Relaxed crystal structures

Lu3Ir (Pnma), relaxed in r2SCAN:
{"group": "Pnma", "cell": {"a": 7.08, "b": 8.796, "c": 6.298}, "sites": [["Lu", "4c", 0.0333, 0.25, 0.1153], ["Lu", "8d", 0.1765, 0.0589, 0.6775], ["Ir", "4c", 0.3907, 0.25, 0.9693]]}

Ti3Ir (Pm-3n), relaxed in r2SCAN:
{"group": "Pm-3n", "cell": {"a": 5.004}, "sites": [["Ti", "6c", 0.25, 0, 0.5], ["Ir", "2a", 0, 0, 0]]}

Hf3Ir (I-42m), relaxed in r2SCAN:
{"group": "I-42m", "cell": {"a": 10.682, "c": 5.636}, "sites": [["Hf", "8g", 0.3528, 0, 0.5], ["Hf", "8i", 0.0965, 0.0965, 0.2681], ["Hf", "8i", 0.2955, 0.2955, 0.2575], ["Ir", "8f", 0.2912, 0, 0]]}

Th3Ir (I-42m), relaxed in r2SCAN:
{"group": "I-42m", "cell": {"a": 12.107, "c": 6.008}, "sites": [["Th", "8g", 0.354, 0, 0.5], ["Th", "8i", 0.0966, 0.0966, 0.2426], ["Th", "8i", 0.3025, 0.3025, 0.2611], ["Ir", "8f", 0.3092, 0, 0]]}

Pa3Ir (I-42m), relaxed in r2SCAN:
{"group": "I-42m", "cell": {"a": 11.516, "c": 5.556}, "sites": [["Pa", "8g", 0.3427, 0, 0.5], ["Pa", "8i", 0.0932, 0.0932, 0.2541], ["Pa", "8i", 0.2978, 0.2978, 0.2379], ["Ir", "8f", 0.3116, 0, 0]]}

Pa3Ir (Cmcm), relaxed in r2SCAN:
{"group": "Cmcm", "cell": {"a": 3.839, "b": 23.65, "c": 4.107}, "sites": [["Pa", "4c", 0, 0.0671, 0.25], ["Pa", "4c", 0, 0.3432, 0.25], ["Pa", "4c", 0, 0.2153, 0.25], ["Ir", "4c", 0, 0.4569, 0.25]]}

U3Ir (C2), relaxed in r2SCAN:
{"group": "C2", "cell": {"a": 12.106, "b": 10.834, "c": 5.743, "beta": 116.71}, "sites": [["U", "2a", 0, 0, 0], ["U", "2a", 0, 0.3256, 0], ["U", "4c", 0.0826, 0.5816, 0.8355], ["U", "4c", 0.0836, 0.7455, 0.324], ["U", "4c", 0.1635, 0.1597, 0.6498], ["U", "4c", 0.2052, 0.8767, 0.0305], ["U", "4c", 0.208, 0.4578, 0.4002], ["Ir", "2b", 0, 0.3615, 0.5], ["Ir", "2b", 0, 0.9601, 0.5], ["Ir", "4c", 0.2007, 0.1691, 0.1847]]}

Pa3Ir (I-42m), no spin, relaxed in r2SCAN:
{"group": "I-42m", "cell": {"a": 11.51, "c": 5.562}, "sites": [["Pa", "8f", 0.3429, 0, 0], ["Pa", "8i", 0.0931, 0.0931, 0.2464], ["Pa", "8i", 0.2024, 0.2024, 0.7626], ["Ir", "8g", 0.3114, 0, 0.5]]}

Hf3Ir (I-42m), relaxed in PBEsol:
{"group": "I-42m", "cell": {"a": 10.605, "c": 5.574}, "sites": [["Hf", "8g", 0.3531, 0, 0.5], ["Hf", "8i", 0.096, 0.096, 0.2682], ["Hf", "8i", 0.2947, 0.2947, 0.2537], ["Ir", "8f", 0.2913, 0, 0]]}

Pa3Ir (Pnma), relaxed in r2SCAN:
{"group": "Pnma", "cell": {"a": 6.598, "b": 9.76, "c": 5.858}, "sites": [["Pa", "4c", 0.0548, 0.25, 0.1546], ["Pa", "8d", 0.2028, 0.0438, 0.6333], ["Ir", "4c", 0.416, 0.25, 0.8775]]}

Sc3Ir (Pnma), relaxed in r2SCAN:
{"group": "Pnma", "cell": {"a": 6.752, "b": 8.36, "c": 6.064}, "sites": [["Sc", "4c", 0.0323, 0.25, 0.1023], ["Sc", "8d", 0.1778, 0.0558, 0.6808], ["Ir", "4c", 0.3965, 0.25, 0.975]]}
